Relaxed point defects in Ti4N5 (I4/m)

Each is one defect in a periodic cell, named by the atoms that it adds and removes. Nearby atoms may have rearranged, and its site needn't be the most stable one. Unless it was free, the lattice is the bulk crystal's, which may come from another functional.

One interstitial He atom (HeN40Ti32), relaxed in r2SCAN with the lattice free:
73
Lattice="-6.6669 6.6668 0.0001 6.6668 6.6667 0 -6.6668 0 -8.2645" pbc="T T T"
N -3.342 10.017 -6.286
Ti -4.03 1.425 -6.212
N -5.948 2.115 -6.213
N -3.342 3.351 -6.213
Ti -5.268 4.039 -6.211
N -7.403 4.586 -6.211
N -0.736 4.587 -6.213
Ti -9.32 5.283 -6.226
Ti -2.654 5.278 -6.211
N -4.578 5.957 -6.213
N -8.772 7.41 -6.213
N -2.106 7.411 -6.211
Ti -4.03 8.087 -6.226
N -5.947 8.782 -6.211
Ti -8.084 9.33 -6.211
Ti -1.413 9.33 -6.226
Ti -5.27 10.705 -6.226
N -4.578 12.623 -6.21
N -4.068 1.253 -4.145
N -1.244 2.627 -4.145
N -5.439 4.075 -4.145
Ti -0.7 4.744 -4.145
Ti -7.362 4.766 -4.145
N -2.617 5.449 -4.145
Ti -4.742 5.994 -4.145
Ti 1.903 6.001 -4.145
N -6.675 6.685 -4.145
N -0.008 6.685 -4.145
Ti -8.609 7.374 -4.145
Ti -1.921 7.368 -4.145
N -4.077 7.908 -4.145
Ti -5.989 8.601 -4.145
Ti 0.684 8.623 -4.145
N -1.232 9.285 -4.145
He -3.342 10.018 -4.145
N -5.453 10.751 -4.145
N -2.607 12.128 -4.145
N -2.105 0.744 -2.077
Ti -1.417 2.663 -2.079
N -3.342 3.351 -2.077
Ti -5.268 4.039 -2.078
Ti 1.398 4.038 -2.063
N -0.737 4.587 -2.077
Ti -2.654 5.278 -2.079
N -4.579 5.958 -2.077
N 2.089 5.957 -2.079
N -2.106 7.411 -2.079
Ti -4.031 8.085 -2.064
Ti 2.637 8.091 -2.078
N -5.947 8.782 -2.079
N 0.719 8.782 -2.076
Ti -1.412 9.33 -2.063
N -0.736 11.253 -2.079
Ti -2.654 11.949 -2.064
N -3.343 10.018 -2.004
N -0.008 0.018 -0.012
Ti 0.678 1.944 -0.008
N -1.242 2.624 -0.016
N 1.225 4.078 -0.009
Ti -0.695 4.758 -0.018
N -2.614 5.451 -0.016
N 4.053 5.451 -0.009
Ti -4.753 6 -0.017
Ti 1.914 6 -0.008
N -0.008 6.684 -0.013
Ti -1.932 7.369 -0.008
Ti 4.736 7.369 -0.017
N -4.07 7.917 -0.009
N 2.597 7.917 -0.016
Ti 0.678 8.61 -0.017
N -1.242 9.291 -0.009
N 1.225 10.745 -0.016
Ti -0.695 11.424 -0.007

One interstitial H atom (HN40Ti32), relaxed in r2SCAN with the lattice free:
73
Lattice="-6.6676 6.6676 0 6.6676 6.6676 0 0 -6.6676 -8.2549" pbc="T T T"
Ti 1.417 -2.658 -6.208
N -0.718 -2.111 -6.216
Ti -2.637 -1.421 -6.223
N 2.106 -0.742 -6.211
N -2.091 0.713 -6.211
N 4.579 0.71 -6.216
Ti -4.017 1.395 -6.208
Ti 2.652 1.392 -6.223
N -5.932 2.084 -6.211
N 0.732 2.082 -6.216
Ti -1.402 2.629 -6.208
Ti 5.269 2.63 -6.223
N -3.326 3.319 -6.206
N 3.341 3.319 -6.232
Ti 1.414 4.008 -6.223
N -0.72 4.554 -6.211
Ti -2.636 5.244 -6.208
N 2.104 5.928 -6.216
Ti -0.687 -1.94 -4.165
N 0.007 -0.015 -4.159
N 2.613 1.224 -4.155
Ti 0.702 1.911 -4.165
N 5.436 2.591 -4.155
N 1.246 4.047 -4.155
N 4.069 5.414 -4.155
Ti 1.933 5.958 -4.165
N 0.007 6.653 -4.159
Ti -1.918 7.348 -4.165
Ti 1.934 -0.697 -4.148
Ti -1.919 0.668 -4.148
N -4.049 1.232 -4.138
N -1.239 2.597 -4.138
N -5.414 4.042 -4.138
Ti -0.675 4.726 -4.148
N -2.604 5.407 -4.138
Ti 0.69 8.58 -4.148
N -2.085 0.701 -2.086
Ti 2.641 1.407 -2.088
N 0.72 2.083 -2.089
Ti -1.291 2.598 -2.096
N 3.341 3.319 -2.087
Ti -5.361 4.04 -2.096
Ti 1.429 4.019 -2.088
N -0.709 4.56 -2.086
N 5.962 4.556 -2.089
Ti 4.041 5.232 -2.088
Ti -2.605 5.354 -2.096
N -4.567 5.937 -2.086
N 2.105 5.94 -2.089
N -2.09 7.366 -2.089
Ti 2.62 7.952 -2.096
N 0.723 8.746 -2.086
Ti -1.414 9.287 -2.088
N -3.326 3.319 -1.921
H -3.326 3.319 -0.894
Ti 0.704 1.929 -0.009
N -1.227 2.59 -0.028
N 1.249 4.044 -0.02
Ti -0.666 4.745 -0.027
N -2.597 5.418 -0.028
N 4.065 5.411 -0.02
Ti -4.752 5.98 -0.027
Ti 1.951 5.956 -0.009
N -6.66 6.653 -0.016
N 0.007 6.653 -0.016
Ti 4.767 7.326 -0.027
Ti -1.936 7.35 -0.009
N -4.051 7.895 -0.02
N 2.611 7.888 -0.028
Ti 0.681 8.561 -0.027
N -1.234 9.263 -0.02
N 1.242 10.717 -0.028
Ti -0.689 11.377 -0.009

One interstitial Li atom (LiN40Ti32), relaxed in r2SCAN with the lattice free:
73
Lattice="-6.6563 6.6563 0 6.6563 6.6563 0 0 -6.6563 -8.2733" pbc="T T T"
Ti 0.693 -4.71 -8.261
Ti -4.708 -0.695 -8.261
Ti 4.708 0.691 -8.261
Ti -0.693 4.706 -8.261
Ti 1.404 -2.645 -6.215
N -0.724 -2.09 -6.209
Ti -2.643 -1.406 -6.215
N 2.088 -0.726 -6.209
N -2.088 0.722 -6.209
N 4.568 0.722 -6.211
Ti -4.014 1.403 -6.205
Ti 2.643 1.403 -6.215
N -5.932 2.086 -6.211
N 0.724 2.086 -6.209
Ti -1.405 2.641 -6.215
Ti 5.252 2.641 -6.205
N -3.328 3.326 -6.21
N 3.328 3.326 -6.21
Ti 1.404 4.012 -6.205
N -0.724 4.566 -6.211
Ti -2.643 5.25 -6.205
N 2.088 5.93 -6.211
Ti -0.693 -1.95 -4.159
Ti 1.948 -0.695 -4.159
Ti -1.949 0.691 -4.159
Ti 0.693 1.947 -4.159
N 0 -0.002 -4.12
N -4.042 1.229 -4.144
N 2.608 1.24 -4.142
N -1.242 2.607 -4.142
N 5.425 2.613 -4.144
N -5.415 4.046 -4.142
N 1.231 4.04 -4.144
Ti -0.697 4.735 -4.143
N -2.615 5.423 -4.144
N 4.048 5.413 -4.142
Ti 1.92 5.958 -4.143
N 0 6.654 -4.141
Ti -1.92 7.351 -4.143
Ti 0.697 8.574 -4.143
Li 0 -0.002 -2.074
N -2.06 0.71 -2.074
Ti 2.666 1.442 -2.074
N 0.711 2.058 -2.074
Ti -1.444 2.665 -2.074
N -3.328 3.326 -2.074
N 3.328 3.326 -2.074
Ti -5.213 3.988 -2.074
Ti 1.362 4.015 -2.074
N -0.724 4.569 -2.074
N 5.945 4.594 -2.074
Ti 3.989 5.211 -2.074
Ti -2.64 5.293 -2.074
N -4.596 5.943 -2.074
N 2.086 5.93 -2.074
N -2.086 7.379 -2.074
Ti 2.639 8.016 -2.074
N 0.724 8.74 -2.074
Ti -1.362 9.294 -2.074
N 0 -0.002 -0.027
N -1.242 2.607 -0.005
N 1.231 4.04 -0.003
Ti -0.697 4.735 -0.005
N -2.615 5.423 -0.003
N 4.048 5.413 -0.005
Ti 1.92 5.958 -0.005
N 0 6.654 -0.006
Ti -1.92 7.351 -0.005
N -4.048 7.896 -0.005
N 2.614 7.886 -0.003
Ti 0.697 8.574 -0.005
N -1.231 9.269 -0.003
N 1.242 10.702 -0.005

One interstitial Be atom (BeN40Ti32), relaxed in r2SCAN with the lattice free:
73
Lattice="-6.6561 6.663 0 6.6498 6.6568 0 6.6529 -0.0031 -8.2598" pbc="T T T"
N 3.339 3.303 -6.45
N 4.581 0.693 -6.197
Ti 5.305 2.611 -6.178
Ti 1.361 4.014 -6.209
Ti 8.066 4.024 -6.204
N 5.94 4.56 -6.208
Ti 4.031 5.291 -6.216
N 2.087 5.927 -6.208
N 8.752 5.946 -6.194
N 4.559 7.357 -6.195
Ti 9.281 7.99 -6.172
Ti 2.621 8.067 -6.201
N 0.699 8.75 -6.196
N 7.37 8.728 -6.203
Ti 5.24 9.278 -6.19
N 3.323 9.979 -6.198
N 5.946 11.208 -6.191
Ti 4.024 11.892 -6.189
N 4.048 5.394 -4.152
N 2.612 1.239 -4.143
N 5.404 2.595 -4.146
N 1.252 4.036 -4.149
Ti -0.68 4.728 -4.136
Ti 5.972 4.725 -4.134
Ti 1.926 5.955 -4.143
Ti 8.579 5.952 -4.127
N 0.002 6.644 -4.134
N 6.655 6.641 -4.136
Ti -1.92 7.329 -4.124
Ti 4.733 7.326 -4.146
N 2.609 7.899 -4.127
Ti 0.692 8.585 -4.138
Ti 7.345 8.582 -4.132
N 5.401 9.255 -4.124
N 1.249 10.696 -4.121
N 4.045 12.054 -4.118
Ti 2.624 1.407 -2.069
N 0.702 2.09 -2.073
N 3.326 3.319 -2.072
Ti 1.413 4.027 -2.066
N 5.949 4.548 -2.079
N -0.713 4.563 -2.062
Ti 4.027 5.232 -2.081
Ti -2.622 5.294 -2.054
N 2.1 5.949 -2.076
N -2.094 7.36 -2.075
N 4.577 7.353 -2.073
Ti 2.628 7.993 -2.098
N 0.717 8.731 -2.067
Ti -1.413 9.281 -2.08
Ti 5.301 9.27 -2.092
Ti 1.358 10.674 -2.061
N 2.083 12.587 -2.061
N 3.336 9.962 -1.82
Ti 0.694 1.977 -0.005
N -1.337 2.6 -0.005
N 1.247 4.046 -0.005
Ti -0.634 4.828 -0.005
N -2.594 5.415 -0.005
N 4.04 5.393 -0.005
Ti -4.78 5.998 -0.005
Ti 1.992 5.971 -0.005
N 0.018 6.665 -0.005
Ti 4.815 7.254 -0.005
Ti -1.991 7.37 -0.005
N -4.055 7.911 -0.005
N 2.665 7.975 -0.005
Ti 0.645 8.545 -0.005
N -1.251 9.27 -0.005
Be 3.512 9.595 -0.005
N 1.24 10.696 -0.005
Ti -0.705 11.303 -0.005
N 0.002 13.309 -0.005

One interstitial C atom (CN40Ti32), relaxed in r2SCAN with the lattice free:
73
Lattice="-6.6591 6.6462 0.005 6.6766 6.6638 -0.0224 0.0082 -6.6442 -8.2891" pbc="T T T"
N -1.233 -4.031 -8.288
Ti -0.693 -1.887 -8.282
N 4.043 -1.228 -8.286
Ti 1.926 -0.699 -8.276
N 0.023 0.016 -8.294
Ti -1.882 0.722 -8.272
Ti 4.575 0.765 -8.204
Ti -0.722 4.56 -8.201
N 2.094 5.951 -6.259
Ti 1.403 -2.623 -6.231
N -0.705 -2.065 -6.222
Ti -2.638 -1.377 -6.238
N 2.11 -0.699 -6.234
N -2.079 0.709 -6.227
N 4.614 0.745 -6.234
Ti -4.019 1.417 -6.242
Ti 2.638 1.39 -6.22
N -5.938 2.073 -6.232
N 0.731 2.107 -6.23
Ti -1.352 2.623 -6.234
Ti 5.281 2.679 -6.224
N -3.33 3.327 -6.215
N 3.349 3.35 -6.234
Ti 1.472 4.017 -6.24
N -0.703 4.596 -6.239
Ti -2.663 5.21 -6.212
Ti -1.919 0.701 -4.25
Ti -0.675 -1.866 -4.239
Ti 1.969 -0.688 -4.171
N 0.023 0.013 -4.229
Ti 0.714 1.937 -4.193
N 5.455 2.644 -4.151
N 1.252 4.064 -4.182
Ti -0.681 4.718 -4.185
N -2.588 5.426 -4.169
N 4.075 5.427 -4.165
Ti 1.924 5.989 -4.189
N 0.031 6.672 -4.17
Ti -1.885 7.357 -4.191
Ti 0.739 8.629 -4.175
N -4.017 1.232 -4.138
N 2.638 1.258 -4.149
N -1.228 2.615 -4.136
N -5.418 4.053 -4.118
Ti 2.644 1.377 -2.111
N 0.753 2.113 -2.094
Ti -1.377 2.672 -2.092
N -3.29 3.292 -2.086
N 3.372 3.311 -2.106
Ti -5.097 3.995 -2.094
Ti 1.277 4.039 -2.093
N -0.672 4.579 -2.091
Ti 3.896 5.089 -2.125
Ti -2.581 5.28 -2.088
N -4.532 5.951 -2.088
N 2.138 5.95 -2.103
N -2.033 7.395 -2.088
Ti 2.635 8.044 -2.098
N 0.747 8.766 -2.087
Ti -1.331 9.191 -2.09
N -1.703 0.534 -2.025
N 6.013 5.019 -2.049
C -0.706 -0.327 -1.55
N -0.067 -0.026 -0.397
Ti 0.718 2.079 -0.009
N 1.246 4.02 -0.015
N -2.629 5.406 -0.017
Ti -4.574 5.908 -0.034
N -4.063 7.878 -0.009
N 2.651 7.903 -0.022
Ti 0.74 8.568 -0.015
N -1.232 9.284 -0.02
N 1.245 10.707 -0.026

One interstitial O atom (N40OTi32), relaxed in r2SCAN with the lattice free:
73
Lattice="-6.6973 6.7026 0.0081 6.7023 6.7077 -0.0178 -6.6837 0.0034 -8.2307" pbc="T T T"
N -7.917 2.611 -8.226
N -5.447 4.073 -8.216
Ti -7.368 4.792 -8.208
N -9.297 5.473 -8.216
Ti -4.747 6.007 -8.218
N -6.69 6.698 -8.208
Ti -8.594 7.383 -8.202
N -4.093 7.95 -8.223
Ti -5.986 8.66 -8.217
N -7.919 9.287 -8.215
Ti -4.046 1.354 -6.164
N -5.94 2.106 -6.166
N -3.324 3.361 -6.174
Ti -5.249 4.024 -6.182
N -7.433 4.565 -6.169
N -0.716 4.583 -6.189
Ti -9.356 5.255 -6.163
Ti -2.632 5.276 -6.204
N -4.552 5.969 -6.185
N -2.091 7.45 -6.186
N -8.821 7.457 -6.166
Ti -4.006 8.123 -6.198
N -5.924 8.832 -6.183
Ti -8.149 9.379 -6.162
Ti -1.408 9.386 -6.188
N -3.32 10.068 -6.192
Ti -5.284 10.776 -6.194
N -4.57 12.692 -6.188
N -6.629 6.727 -4.479
Ti -4.585 5.976 -4.158
Ti -5.922 8.814 -4.158
N -4.079 1.242 -4.108
N -1.214 2.6 -4.102
N -5.457 4.102 -4.095
Ti -7.36 4.796 -4.08
Ti -0.681 4.814 -4.127
N -2.613 5.479 -4.128
Ti 1.947 6.006 -4.129
N 0.007 6.706 -4.133
Ti -8.589 7.372 -4.077
Ti -1.899 7.403 -4.133
N -4.057 7.954 -4.122
Ti 0.703 8.651 -4.129
N -1.213 9.315 -4.124
N -5.444 10.776 -4.126
N -2.613 12.17 -4.118
O -7.042 6.524 -3.134
Ti -1.49 2.699 -2.056
Ti 1.336 4.071 -2.051
N -0.718 4.598 -2.051
N -4.568 5.974 -2.062
N 2.11 5.975 -2.063
N -2.109 7.419 -2.051
Ti 2.624 8.023 -2.063
Ti -4.049 8.099 -2.06
N -5.934 8.819 -2.061
N 0.742 8.814 -2.063
N -2.192 0.824 -1.994
N -3.342 3.383 -2.05
Ti -5.198 4.017 -2.044
Ti -2.624 5.338 -2.035
Ti -1.395 9.337 -2.046
N -3.343 10.046 -2.049
N -0.792 11.191 -2.005
Ti -2.708 11.858 -2.041
Ti 0.703 1.975 -0.017
N 4.083 5.47 -0.013
Ti -4.771 6.018 -0.006
Ti 4.798 7.391 -0.025
N -4.098 7.947 -0.001
N 1.24 10.791 -0.02
Ti -0.678 11.49 -0.015
N -0.007 13.399 -0.026

One interstitial B atom (BN40Ti32), relaxed in r2SCAN with the lattice free:
73
Lattice="-6.6447 6.6774 -0.0244 6.6337 6.6663 -0.005 6.6272 0.0127 -8.2819" pbc="T T T"
Ti 7.245 1.872 -8.251
N 5.352 2.626 -8.28
Ti 9.883 3.39 -8.274
N 7.931 3.948 -8.273
Ti 5.985 4.607 -8.276
N 10.671 5.296 -8.272
N 4.064 5.463 -8.296
Ti 1.92 6.026 -8.273
N 2.626 8.039 -8.296
Ti 7.298 8.849 -8.285
N 5.3 9.339 -8.303
N 7.887 10.739 -8.287
Ti 5.976 11.481 -8.277
N 6.595 13.346 -8.289
N 3.295 3.345 -6.255
N 3.295 10.018 -6.266
N 4.477 0.703 -6.221
Ti 5.117 2.628 -6.237
Ti 1.459 4.04 -6.208
Ti 7.947 4.105 -6.197
N 5.921 4.584 -6.214
Ti 4.038 5.321 -6.232
N 2.074 5.991 -6.202
N 4.553 7.39 -6.239
Ti 9.132 7.9 -6.229
Ti 2.588 8.021 -6.204
N 0.69 8.773 -6.223
N 7.309 8.777 -6.223
Ti 5.265 9.318 -6.162
N 5.894 11.259 -6.214
Ti 3.97 12.022 -6.22
N 8.715 5.945 -6.085
Ti -0.704 4.751 -4.156
Ti 5.91 4.751 -4.162
Ti 1.883 6.007 -4.174
N -0.031 6.689 -4.171
Ti -1.956 7.354 -4.177
Ti 0.639 8.627 -4.189
Ti 7.313 8.642 -4.158
N 5.375 9.296 -4.158
N 1.201 10.751 -4.155
N 2.576 1.246 -4.15
N 5.355 2.626 -4.142
N 1.237 4.07 -4.129
N 3.99 5.449 -4.134
Ti 8.501 5.995 -4.093
N 6.599 6.676 -4.121
Ti 4.715 7.353 -4.121
N 2.567 7.94 -4.144
N 4.034 12.099 -4.128
Ti -1.38 9.329 -2.164
Ti 2.586 1.328 -2.09
N 0.678 2.086 -2.065
Ti 1.312 4.048 -2.073
N -0.71 4.56 -2.084
N 5.906 4.601 -2.06
Ti -2.619 5.244 -2.063
Ti 3.992 5.365 -2.071
N -2.094 7.412 -2.087
N 4.51 7.382 -2.08
Ti 2.626 8.233 -2.141
N 0.671 8.838 -2.125
Ti 5.278 9.276 -2.063
N 3.303 10.025 -2.06
Ti 1.322 10.771 -2.1
N 2.077 12.66 -2.078
N 3.296 3.361 -2.028
N 1.956 6.014 -1.964
B 1.431 6.634 -0.715
N 0.053 6.67 -0.212
Ti -1.765 7.28 -0.064
N 2.362 7.663 -0.107
Ti 4.678 7.284 -0.017

One interstitial Cl atom (ClN40Ti32), relaxed in r2SCAN with the lattice free:
73
Lattice="-6.7108 6.7047 -0.023 6.6922 6.6861 0.0012 -0.0058 -6.6818 -8.3084" pbc="T T T"
Ti 0.642 -4.635 -8.264
N -1.354 -3.902 -8.285
N 1.216 -2.624 -8.289
Ti -0.66 -1.841 -8.263
N 3.987 -1.395 -8.269
N -2.665 -1.334 -8.293
Ti -4.695 -0.685 -8.285
Ti 2.117 -0.718 -8.287
N -0.062 0.019 -8.283
Ti -2.008 0.687 -8.296
N -4.113 1.256 -8.314
Ti 0.587 1.851 -8.264
N -1.282 2.609 -8.293
Ti 3.356 3.221 -8.3
N 1.335 3.988 -8.298
Ti -0.768 4.665 -8.268
N 0.169 6.551 -7.932
N 3.328 3.332 -6.273
Ti -2.646 5.344 -6.304
Ti 1.408 -2.622 -6.208
N -0.741 -2.115 -6.201
N 2.105 -0.719 -6.188
N -2.175 0.725 -6.243
Ti 2.645 1.271 -6.197
Ti -4.098 1.444 -6.232
N -6.025 2.134 -6.236
N 0.709 2.084 -6.219
Ti 5.316 2.559 -6.248
Ti -1.523 2.66 -6.221
N -3.391 3.334 -6.218
Ti 1.328 4.013 -6.202
N -0.754 4.551 -6.213
N 2.102 5.927 -6.221
Ti -2.66 -1.4 -6.148
N 4.527 0.727 -6.084
Ti -1.899 0.669 -4.202
N -4.185 1.23 -4.198
N -1.248 2.616 -4.175
N 1.208 4.06 -4.16
Ti -0.742 4.732 -4.195
N 4.081 5.419 -4.169
Ti 1.852 6.008 -4.153
N -0.034 6.669 -4.167
Ti -1.952 7.361 -4.156
Ti 0.656 8.653 -4.176
Ti -0.721 -1.974 -4.121
Ti 1.881 -0.686 -4.134
N -0.02 -0.022 -4.131
N 2.562 1.229 -4.111
Ti 0.694 1.987 -4.142
N 5.434 2.573 -4.123
N -5.489 4.07 -4.146
N -2.64 5.446 -4.12
N -2.271 0.836 -2.339
N 0.725 2.16 -2.094
Ti -1.392 2.649 -2.08
N 3.325 3.335 -2.064
Ti -5.395 4.041 -2.091
Ti 1.351 4.08 -2.059
N 5.958 4.488 -2.075
N -0.754 4.587 -2.081
Ti -2.667 5.315 -2.135
N 2.101 5.959 -2.095
N -2.172 7.41 -2.064
Ti 2.595 7.973 -2.108
N 0.658 8.782 -2.082
Ti -1.409 9.282 -2.09
Ti 2.613 1.435 -2.038
N -3.371 3.371 -2.023
Ti 4.01 5.149 -2.014
N -4.639 5.958 -2.042
Cl -0.784 0.26 -0.935
N 2.567 8.031 -0.008

One interstitial Co atom (CoN40Ti32, net moment 2.8 μB), relaxed in r2SCAN with the lattice free:
73
Lattice="-6.6633 6.6633 0 6.6633 6.6633 0 0 -6.6633 -8.2735" pbc="T T T"
Ti 0.692 -4.735 -8.27
Ti 1.93 -0.679 -8.27
Ti -1.915 0.691 -8.27
Ti -0.677 4.746 -8.27
Ti 1.42 -2.627 -6.216
N -0.716 -2.083 -6.204
Ti -2.626 -1.364 -6.236
N 2.107 -0.708 -6.216
N -2.092 0.719 -6.216
N 4.582 0.729 -6.204
Ti -4.023 1.419 -6.216
Ti 2.641 1.376 -6.236
N -5.942 2.106 -6.216
N 0.731 2.094 -6.204
Ti -1.405 2.638 -6.216
Ti 5.301 2.639 -6.236
N -3.324 3.337 -6.216
N 3.339 3.337 -6.209
Ti 1.377 4.036 -6.236
N -0.706 4.569 -6.216
Ti -2.625 5.256 -6.216
N 2.096 5.945 -6.204
Ti -0.644 -1.858 -4.141
Ti 1.997 -0.696 -4.141
N 0.007 0.006 -4.141
Ti -1.982 0.707 -4.141
N -4.055 1.253 -4.141
N 2.625 1.275 -4.141
Ti 0.658 1.87 -4.141
N -1.24 2.607 -4.141
N 5.402 2.623 -4.141
Co 3.339 3.337 -4.141
N -5.409 4.068 -4.141
N 1.277 4.052 -4.141
Ti -0.694 4.679 -4.141
N -2.593 5.422 -4.141
N 4.053 5.4 -4.141
Ti 1.872 6.018 -4.141
N 0.007 6.669 -4.141
Ti -1.857 7.32 -4.141
Ti 0.709 8.659 -4.141
N -2.092 0.719 -2.067
N 0.731 2.094 -2.079
Ti -1.405 2.638 -2.066
N -3.324 3.337 -2.067
N 3.339 3.337 -2.074
Ti -5.243 4.036 -2.066
N -0.706 4.569 -2.067
N 5.947 4.581 -2.079
Ti -2.625 5.256 -2.066
N 2.096 5.945 -2.079
N -4.556 5.956 -2.067
N -2.081 7.393 -2.079
Ti 2.64 8.082 -2.066
N 0.721 8.769 -2.067
Ti 2.641 1.376 -2.047
Ti 1.377 4.036 -2.047
Ti 4.037 5.299 -2.047
Ti -1.362 9.302 -2.047
N 0.007 0.006 -0.005
N -1.234 2.613 -0.002
N 1.249 4.062 -0.007
Ti -0.677 4.746 -0.012
N -2.6 5.427 -0.002
N 4.064 5.427 -0.007
Ti -4.733 5.984 -0.012
N 0.007 6.669 -0.005
Ti 4.748 7.354 -0.012
N -4.049 7.911 -0.007
N 2.615 7.911 -0.002
Ti 0.692 8.592 -0.012
N -1.234 9.276 -0.007
N 1.249 10.725 -0.002

One interstitial F atom (FN40Ti32), relaxed in r2SCAN with the lattice free:
73
Lattice="-6.7464 6.7609 0 6.7541 6.7685 0 6.7502 0.0038 -8.2277" pbc="T T T"
Ti 7.416 1.765 -8.185
N 5.499 2.497 -8.223
N 7.944 4.131 -8.223
N 4.062 5.509 -8.223
N 10.853 5.479 -8.216
Ti 8.609 6.013 -8.155
N 6.727 6.757 -8.154
Ti 11.359 7.44 -8.2
Ti 4.752 7.466 -8.159
N 2.617 7.955 -8.222
N 5.472 9.321 -8.225
Ti 6.062 11.648 -8.183
N 6.756 13.468 -8.208
N 4.576 0.72 -6.178
Ti 5.368 2.627 -6.207
N 3.33 3.339 -6.194
Ti 1.361 4.038 -6.178
Ti 8.111 4.042 -6.173
N 5.968 4.569 -6.178
Ti 4.017 5.213 -6.192
N 2.106 5.935 -6.177
N 8.856 5.939 -6.174
N 4.58 7.485 -6.174
Ti 2.668 8.235 -6.176
Ti 9.418 8.239 -6.175
N 0.708 8.868 -6.179
N 7.458 8.872 -6.172
N 3.334 10.104 -6.157
N 5.972 11.333 -6.173
Ti 4.021 11.978 -6.159
Ti 5.371 9.392 -6.144
Ti 6.058 4.883 -4.168
Ti 1.859 6.009 -4.197
N -0.023 6.753 -4.197
Ti 4.608 7.436 -4.151
Ti -1.998 7.463 -4.192
Ti 7.42 8.53 -4.167
N 2.613 1.19 -4.129
N 5.468 2.557 -4.126
N 1.194 4.127 -4.128
N 4.102 5.475 -4.135
Ti 8.768 5.982 -4.096
N 6.752 6.703 -4.143
N 2.602 7.948 -4.124
Ti 0.624 8.606 -4.118
N 5.503 9.262 -4.129
N 1.197 10.874 -4.108
N 4.066 12.274 -4.128
Ti -0.76 4.718 -4.023
Ti 2.688 1.511 -2.062
N 0.742 2.072 -2.062
N 3.376 3.348 -2.062
Ti 1.507 4.069 -2.062
N -1.449 4.158 -2.062
N 6.011 4.605 -2.062
N -0.423 5.101 -2.062
Ti 4.052 5.258 -2.062
Ti -2.668 5.606 -2.062
N 2.114 5.995 -2.062
N 4.523 7.419 -2.062
N -2.152 7.499 -2.062
Ti 2.54 7.905 -2.062
N 0.678 8.854 -2.062
Ti 5.602 9.049 -2.062
Ti -1.46 9.403 -2.062
F 3.076 9.94 -2.062
Ti 1.168 10.82 -2.062
N 2.124 12.678 -2.062
Ti -0.76 4.718 -0.1
Ti -4.732 5.974 -0.028
N 2.602 7.948 0
Ti 0.624 8.606 -0.006
N 1.197 10.874 -0.016
